Relaxed surfaces of Al4SbAs3 (P-43m)

Miller indices refer to the conventional cell with roughly a = 5.9 Å. A slab's termination, or an adsorbate's site, needn't be the most stable one. Unless it was free, the lattice is the bulk crystal's, which may come from another functional.

A (100) slab (24 Al, 18 As and 6 Sb atoms), relaxed in r2SCAN+rVV10 with the first 28 atoms held:
48
Lattice="5.7898 0 0 0 11.5796 0 0 0 31.6493" pbc="T T F"
Sb 0 0 11.429
As 2.895 2.895 11.429
Sb 0 5.79 11.429
As 2.895 8.685 11.429
Al 4.289 1.5 12.93
Al 1.5 4.289 12.93
Al 4.289 7.29 12.93
Al 1.5 10.079 12.93
As 2.895 0 14.324
As 0 2.895 14.324
As 2.895 5.79 14.324
As 0 8.685 14.324
Al 1.5 1.5 15.719
Al 4.289 4.289 15.719
Al 1.5 7.29 15.719
Al 4.289 10.079 15.719
Sb 0 0 17.219
As 2.895 2.895 17.219
Sb 0 5.79 17.219
As 2.895 8.685 17.219
Al 4.289 1.5 18.72
Al 1.5 4.289 18.72
Al 4.289 7.29 18.72
Al 1.5 10.079 18.72
As 2.895 0 20.114
As 0 2.895 20.114
As 2.895 5.79 20.114
As 0 8.685 20.114
As 0.17 3.062 8.428
As 2.728 5.62 8.427
As 0.17 8.852 8.428
As 2.728 11.409 8.427
Al 4.495 1.294 8.62
Al 4.495 7.084 8.62
Al 1.533 1.525 9.891
Al 4.264 4.257 9.891
Al 1.533 7.315 9.891
Al 4.264 10.047 9.891
Al 1.45 1.452 21.536
Al 4.339 4.339 21.536
Al 1.45 7.241 21.536
Al 4.339 10.129 21.536
As 3.105 2.685 22.946
As 3.105 8.474 22.946
Al 1.487 4.307 23.033
Al 1.487 10.097 23.033
Sb 5.522 0.268 23.306
Sb 5.522 6.058 23.306

A (110) slab (20 Al, 15 As and 5 Sb atoms), relaxed in r2SCAN+rVV10 with the first 16 atoms held:
40
Lattice="5.7898 0 0 0 8.188 0 0 0 32.7778" pbc="T T F"
Al 1.5 4.094 13.206
As 2.895 2.047 13.281
As 2.895 6.141 13.281
Al 1.5 0 13.356
As 0 0 15.328
Al 4.289 1.972 15.328
Sb 0 4.094 15.328
Al 4.289 6.216 15.328
Al 1.5 0 17.3
As 2.895 2.047 17.375
Al 1.5 4.094 17.45
As 2.895 6.141 17.375
Sb 0 0 19.422
Al 4.289 2.122 19.422
As 0 4.094 19.422
Al 4.289 6.066 19.422
Sb 0.202 4.094 6.72
As 0.136 0 7.002
Al 4.754 1.997 7.676
Al 4.754 6.191 7.676
Al 1.524 0 9.034
Al 1.437 4.094 9.099
As 2.882 2.072 9.227
As 2.882 6.116 9.227
Sb 0.032 0 11.206
As 0.025 4.094 11.191
Al 4.303 2.129 11.264
Al 4.303 6.059 11.264
Al 1.482 4.094 21.405
Al 1.532 0 21.52
As 2.911 2.062 21.474
As 2.911 6.126 21.474
As 5.773 0 23.477
Al 4.267 1.953 23.565
Sb 5.772 4.094 23.573
Al 4.267 6.235 23.565
Al 1.807 0 25.082
Al 2.039 4.094 25.151
As 3.077 1.97 25.719
As 3.077 6.218 25.719
